Relaxed surfaces of SrHfB2O6 (P-31c)

Miller indices refer to the conventional cell with roughly a = 5.0 Å, c = 11.0 Å. A slab's termination, or an adsorbate's site, needn't be the most stable one. Unless it was free, the lattice is the bulk crystal's, which may come from another functional.

A (10-12) slab (16 B, 8 Hf, 48 O and 8 Sr atoms), relaxed in r2SCAN+rVV10:
80
Lattice="5.0203 0 0 0 14.0541 0 0 0 29.3981" pbc="T T F"
O 3.873 2.11 8.241
B 0.191 1.991 8.457
O 0.827 0.771 8.635
O 2.33 11.676 8.641
O 1.037 3.07 8.714
O 4.033 10.08 9.078
B 2.685 10.506 9.141
Sr 5.01 12.523 9.067
O 3.756 7.135 9.241
Hf 2.444 1.752 9.592
O 1.367 6.92 9.567
Hf 0.114 8.551 9.739
B 2.668 6.674 9.908
O 1.801 9.69 9.89
Sr 0.097 4.755 10.209
O 3.039 13.962 10.182
O 3.902 2.538 10.96
O 2.891 5.816 10.984
B 2.599 13.003 11.044
O 1.219 2.099 11.299
O 1.266 12.76 11.286
B 4.919 1.821 11.544
O 4.571 8.658 11.629
O 3.543 12.245 11.724
Sr 2.496 10.03 12.412
O 4.604 0.889 12.515
O 0.824 4.874 12.615
B 0.032 7.832 12.651
O 1.386 7.737 12.791
Hf 0.057 13.003 12.94
Hf 2.514 5.99 13.021
O 3.644 4.308 13.311
Sr 2.514 2.026 13.444
B 5.002 4.183 13.45
O 4.158 7.217 13.465
O 0.439 11.014 13.487
O 1.722 13.67 13.981
O 0.496 3.304 14.37
B 4.955 10.307 14.555
O 3.596 10.18 14.713
O 3.935 13.153 14.685
B 2.576 13.026 14.843
O 2.014 5.974 15.028
O 0.788 9.662 15.417
O 3.373 2.062 15.933
B 2.529 5.095 15.948
O 2.072 12.318 15.911
Sr 5.017 7.253 15.954
O 3.886 4.971 16.087
Hf 5.016 3.289 16.377
Hf 2.454 10.33 16.458
O 1.125 1.541 16.607
B 2.478 1.446 16.747
O 1.686 4.405 16.783
O 2.926 8.389 16.883
Sr 0.014 13.303 16.986
O 3.988 11.087 17.674
O 2.959 0.621 17.769
B 2.612 7.457 17.854
O 1.291 7.179 18.099
O 1.244 10.573 18.112
O 4.639 3.463 18.414
O 3.629 6.741 18.438
B 4.931 10.33 18.354
Sr 2.413 4.523 19.19
O 4.492 9.37 19.216
B 4.863 2.604 19.49
O 0.71 13.643 19.508
Hf 2.396 0.727 19.659
O 1.144 2.358 19.831
Hf 0.066 7.526 19.806
O 3.774 2.143 20.157
Sr 2.52 10.81 20.331
B 4.846 12.827 20.257
O 3.497 13.252 20.32
O 1.473 6.208 20.684
O 1.683 8.507 20.763
O 0.18 11.657 20.757
B 2.319 7.287 20.941
O 3.657 7.168 21.157

A (0001) slab (8 B, 4 Hf, 24 O and 4 Sr atoms), relaxed in r2SCAN+rVV10 with the first 18 atoms held:
40
Lattice="5.0203 0 0 0 8.6954 0 0 0 26.4412" pbc="T T F"
O 1.629 0.397 11.682
O 3.863 1.212 11.682
B 2.51 1.449 11.652
O 2.039 2.739 11.682
O 4.139 4.744 11.682
O 1.352 5.56 11.682
B 0 5.797 11.652
O 4.549 7.087 11.682
Sr 0 2.898 13.221
Sr 2.51 7.246 13.221
O 3.392 0.397 14.759
O 1.158 1.212 14.759
B 2.51 1.449 14.79
O 2.981 2.739 14.759
O 0.881 4.744 14.759
O 3.668 5.56 14.759
B 0 5.797 14.79
O 0.471 7.087 14.759
Sr 5.006 5.878 8.347
O 2.713 5.864 9.046
O 3.645 8.008 9.125
B 5 2.918 9.222
O 3.706 3.341 9.15
O 0.929 3.921 9.221
B 2.545 7.234 9.18
O 1.267 7.672 9.222
O 0.356 1.635 9.274
Hf 0.015 0.079 10.434
Hf 2.506 4.279 10.459
Hf 2.495 4.427 16.007
Hf 0.004 8.627 15.983
O 1.243 3.324 17.219
O 2.154 5.983 17.168
B 2.531 7.266 17.219
O 1.581 8.268 17.22
B 4.985 2.886 17.261
O 3.885 3.66 17.316
O 3.825 7.689 17.291
O 4.817 1.516 17.395
Sr 2.525 1.53 18.094

A (10-12) slab (24 B, 12 Hf, 72 O and 12 Sr atoms), relaxed in r2SCAN+rVV10 with the first 38 atoms held:
120
Lattice="5.0203 0 0 0 14.0541 0 0 0 36.2293" pbc="T T F"
B 2.51 13.05 14.867
O 2.039 5.949 15.011
O 0.881 9.606 15.339
Sr 0 7.256 15.838
O 2.039 12.277 15.899
O 3.392 2.089 15.962
B 2.51 5.127 16.005
O 3.863 5.004 16.211
Hf 0 3.294 16.407
Hf 2.51 10.321 16.407
O 1.158 1.584 16.603
B 2.51 1.462 16.808
O 1.629 4.5 16.851
O 2.981 8.366 16.915
Sr 0 13.386 16.976
O 4.139 11.036 17.474
O 2.981 0.64 17.802
B 2.51 7.592 17.947
O 1.158 7.421 18.114
O 1.352 10.531 18.115
B 0 10.361 18.282
O 4.549 3.259 18.427
O 3.392 6.917 18.755
Sr 2.51 4.566 19.253
O 4.549 9.587 19.315
B 0 2.437 19.421
O 0.881 13.453 19.378
O 1.352 2.314 19.626
Hf 2.51 0.604 19.822
Hf 0 7.631 19.822
O 3.668 12.948 20.019
B 0 12.826 20.224
O 4.139 1.81 20.267
O 0.471 5.676 20.33
Sr 2.51 10.697 20.392
O 1.629 8.346 20.89
O 0.471 12.004 21.218
B 0 4.902 21.363
O 3.875 2.113 8.253
B 0.193 1.997 8.47
O 0.833 0.78 8.649
O 1.04 3.077 8.724
O 2.326 11.699 8.66
O 4.031 10.095 9.068
B 2.683 10.524 9.146
Sr 4.998 12.548 9.077
O 3.76 7.141 9.249
Hf 2.446 1.766 9.613
O 1.367 6.936 9.55
Hf 0.116 8.568 9.724
B 2.662 6.675 9.897
O 1.803 9.701 9.892
Sr 0.09 4.765 10.192
O 3.038 13.972 10.2
O 3.913 2.563 10.955
O 2.869 5.798 10.962
B 2.572 13.025 11.063
O 1.223 2.101 11.325
O 1.234 12.812 11.3
B 4.916 1.843 11.557
O 4.584 8.679 11.617
O 3.5 12.255 11.755
Sr 2.495 10.018 12.416
O 4.577 0.919 12.529
O 0.802 4.869 12.602
B 0.026 7.827 12.623
O 1.375 7.719 12.787
Hf 2.5 5.961 13
Hf 0.017 13.032 12.956
O 3.634 4.299 13.33
O 4.139 7.204 13.417
Sr 2.496 2.022 13.51
B 4.993 4.185 13.458
O 0.468 11.051 13.491
O 1.635 13.72 14.052
O 0.501 3.34 14.396
B 5.019 10.283 14.528
O 3.665 10.104 14.69
O 3.864 13.182 14.674
O 3.865 7.849 21.54
O 3.667 4.77 21.556
B 2.511 7.669 21.701
O 2.009 0.559 21.833
O 0.875 4.233 22.178
Sr 0.014 1.877 22.719
O 2.042 6.902 22.739
O 3.391 10.749 22.813
B 2.537 13.768 22.771
O 3.897 13.654 22.9
Hf 0.01 11.991 23.229
Hf 2.494 4.921 23.273
O 1.135 10.233 23.443
B 2.484 10.125 23.606
O 1.708 13.084 23.627
O 2.954 2.98 23.7
Sr 0.015 7.935 23.814
O 4.03 5.698 24.475
O 2.946 9.274 24.612
B 2.614 2.056 24.672
O 1.287 1.797 24.905
O 1.276 5.14 24.929
B 4.958 4.928 25.166
O 3.617 1.335 25.275
O 4.661 12.155 25.267
O 4.493 3.98 26.029
Sr 2.42 13.187 26.037
O 0.707 8.251 26.337
B 4.868 11.277 26.332
Hf 2.394 9.385 26.505
Hf 0.064 2.132 26.616
O 1.143 11.017 26.679
O 3.771 10.812 26.98
B 4.847 7.428 27.083
Sr 2.533 5.404 27.152
O 3.499 7.858 27.161
O 1.47 0.821 27.506
O 1.678 3.119 27.58
O 0.184 6.254 27.569
B 2.317 1.902 27.76
O 3.655 1.786 27.977
